Relaxed surfaces of Ac2CuGa3 (P6/mmm)

Miller indices refer to the conventional cell with roughly a = 8.8 Å, c = 4.5 Å. A slab's termination, or an adsorbate's site, needn't be the most stable one. Unless it was free, the lattice is the bulk crystal's, which may come from another functional.

A (20-21) slab (16 Ac, 8 Cu and 24 Ga atoms), relaxed in r2SCAN:
48
Lattice="8.7299 0 0 4.3649 11.9595 0 0 0 25.6324" pbc="T T F"
Ga 8.731 0.018 8.075
Ga 6.6 5.87 8.233
Ga 10.86 5.868 8.232
Ac 4.365 8.408 8.421
Cu 8.731 11.781 8.364
Ac 2.153 2.449 8.475
Ac 6.58 2.449 8.475
Ac 8.73 8.436 8.49
Ga 4.366 4.948 8.864
Cu 8.73 5.005 8.946
Ga 6.503 11.013 8.852
Ga 10.959 11.014 8.852
Cu 4.365 3.284 10.777
Ga 8.73 3.39 10.798
Ga 6.584 9.318 10.801
Ga 10.875 9.318 10.802
Ac 4.365 0.014 11.34
Ac 4.365 11.947 11.424
Ac 2.213 5.989 11.458
Ac 6.516 5.989 11.458
Ga 2.226 2.623 11.842
Ga 6.504 2.624 11.843
Cu 8.73 8.516 11.815
Ga 4.365 8.563 11.851
Ga 2.225 0.966 13.79
Ga 6.504 0.968 13.79
Cu 4.365 7.034 13.817
Ga 8.73 6.987 13.782
Ac 8.73 3.603 14.208
Ac 6.579 9.561 14.175
Ac 10.881 9.561 14.174
Ac 4.365 3.576 14.292
Ga 8.73 0.2 14.835
Ga 6.511 6.232 14.832
Ga 10.949 6.232 14.831
Cu 4.365 0.306 14.855
Cu 4.365 10.545 16.686
Ga 2.135 4.536 16.78
Ga 6.592 4.537 16.781
Ga 8.729 10.602 16.768
Ac 4.364 7.114 17.142
Ac 2.15 1.141 17.158
Ac 6.577 1.141 17.157
Ac 8.73 7.142 17.212
Cu 4.364 3.769 17.269
Ga 6.495 9.68 17.4
Ga 10.965 9.682 17.4
Ga 8.729 3.572 17.557

A (11-21) slab (16 Ac, 8 Cu and 24 Ga atoms), relaxed in r2SCAN with the first 24 atoms held:
48
Lattice="9.8833 0 0 -1.6834 9.7388 0 0 0 26.9481" pbc="T T F"
Ac 0 0 11.105
Ga 3.048 1.629 11.077
Ga 1.086 3.281 11.077
Ac 4.1 4.869 11.105
Ga 7.114 6.458 11.133
Ga 5.152 8.11 11.133
Ac 6.028 1.29 12.694
Ga 9.008 2.942 12.694
Cu 7.114 4.536 12.694
Ac 0.244 6.159 12.694
Cu 3.258 7.782 12.694
Ga 1.365 9.377 12.694
Ga 9.008 0.951 14.31
Ac 2.172 2.58 14.282
Ga 5.22 4.209 14.254
Ga 3.258 5.861 14.254
Ac 6.272 7.449 14.282
Ga -0.597 9.038 14.31
Cu 7.114 0.623 15.871
Ga 5.22 2.218 15.871
Ac 8.2 3.87 15.871
Ga 1.296 5.522 15.871
Cu -0.597 7.116 15.871
Ac 2.417 8.739 15.871
Ga 8.902 0.754 8.027
Ac 1.971 2.34 8.033
Ac 6.085 7.227 8.033
Ga -0.774 8.9 8.027
Ga 4.939 3.965 8.093
Ga 3.066 5.543 8.093
Ga 6.817 0.386 9.457
Cu 4.947 1.949 9.527
Ac 7.954 3.55 9.461
Cu 1.078 5.207 9.527
Ga -0.78 6.784 9.457
Ac 2.144 8.442 9.461
Ac 0.22 0.262 17.37
Ga 3.193 1.902 17.425
Ga 1.33 3.47 17.425
Ac 4.334 5.147 17.51
Ga 7.36 6.756 17.517
Ga 5.403 8.403 17.517
Cu 9.145 3.246 18.677
Cu 1.641 9.565 18.677
Ac 6.126 1.475 18.857
Ac 0.41 6.288 18.857
Ga 7.189 4.619 18.96
Ga 3.327 7.871 18.96

A (0001) slab (12 Ac, 6 Cu and 18 Ga atoms), relaxed in r2SCAN with the first 12 atoms held:
36
Lattice="8.7299 0 0 -4.3649 7.5603 0 0 0 27.3835" pbc="T T F"
Ga 2.221 1.282 12.533
Ga 6.509 1.282 12.533
Cu 4.365 2.52 12.533
Ga 0 2.565 12.533
Cu 0 5.04 12.533
Ga 4.365 4.996 12.533
Ga -2.144 6.278 12.533
Ga 2.144 6.278 12.533
Ac 0 0 14.85
Ac 4.365 0 14.85
Ac -2.182 3.78 14.85
Ac 2.182 3.78 14.85
Ga 2.23 1.288 8.03
Ga 6.499 1.288 8.03
Ga 0 2.576 8.03
Ga 4.365 4.985 8.03
Ga -2.134 6.273 8.03
Ga 2.134 6.273 8.03
Cu 4.365 2.52 8.13
Cu 0 5.04 8.13
Ac 4.365 0 10.185
Ac -2.182 3.78 10.185
Ac 2.182 3.78 10.185
Ac 0 0 10.265
Ga 2.197 1.268 17.199
Ga 6.533 1.268 17.199
Ga 0 2.536 17.199
Ga 4.365 5.024 17.199
Ga -2.168 6.292 17.199
Ga 2.168 6.292 17.199
Cu 4.365 2.52 17.267
Cu 0 5.04 17.267
Ac 4.365 0 19.236
Ac -2.182 3.78 19.236
Ac 2.182 3.78 19.236
Ac 0 0 19.346

A (10-11) slab (24 Ac, 12 Cu and 36 Ga atoms), relaxed in r2SCAN:
72
Lattice="8.7299 0 0 0 17.7343 0 0 0 27.6515" pbc="T T F"
Ac 2.174 3.778 8.262
Ac 6.556 3.778 8.262
Ga 2.204 15.438 8.923
Ga 6.526 15.438 8.923
Ga 2.111 6.944 8.993
Ga 6.619 6.944 8.993
Ga 4.365 5.774 9.286
Cu 0 5.703 9.418
Ga 0 14.435 9.49
Cu 4.365 14.572 9.528
Ac 4.365 9.083 9.726
Ac 0 9.16 9.801
Ac 0 0.016 9.887
Ac 4.365 17.732 9.976
Cu 4.365 3.367 10.417
Ga 0 3.346 10.492
Ga 4.365 12.418 10.662
Cu 0 12.35 10.803
Ga 2.225 2.305 11.154
Ga 6.505 2.305 11.154
Ga 2.175 11.286 11.249
Ga 6.554 11.286 11.249
Ac 2.198 5.628 11.969
Ac 6.532 5.628 11.969
Ac 2.159 14.507 12.074
Ac 6.571 14.507 12.074
Ga 2.166 8.955 12.292
Ga 6.564 8.955 12.292
Ga 2.2 0.114 12.426
Ga 6.53 0.114 12.426
Cu 0 7.889 12.995
Ga 4.365 7.922 13.037
Ga 0 16.842 13.234
Cu 4.365 16.812 13.205
Ac 0 2.421 13.826
Ac 4.365 2.421 13.826
Ac 0 11.288 13.826
Ac 4.365 11.288 13.826
Ga 0 5.735 14.417
Cu 4.365 5.764 14.446
Ga 4.365 14.654 14.614
Cu 0 14.687 14.657
Ga 2.2 4.728 15.226
Ga 6.53 4.728 15.226
Ga 2.166 13.621 15.36
Ga 6.564 13.621 15.36
Ac 2.159 8.069 15.577
Ac 6.571 8.069 15.577
Ac 2.198 16.949 15.683
Ac 6.532 16.949 15.683
Ga 2.175 11.291 16.402
Ga 6.554 11.291 16.402
Ga 2.225 2.537 16.498
Ga 6.505 2.537 16.498
Cu 0 10.227 16.849
Ga 4.365 10.158 16.989
Ga 0 1.496 17.16
Cu 4.365 1.475 17.234
Ac 4.365 4.844 17.675
Ac 0 4.826 17.765
Ac 0 13.417 17.851
Ac 4.365 13.494 17.926
Cu 4.365 8.004 18.124
Ga 0 8.142 18.162
Cu 0 16.873 18.233
Ga 4.365 16.803 18.366
Ga 2.204 7.138 18.729
Ga 6.526 7.138 18.729
Ga 2.111 15.632 18.658
Ga 6.619 15.632 18.658
Ac 2.174 1.064 19.389
Ac 6.556 1.064 19.389
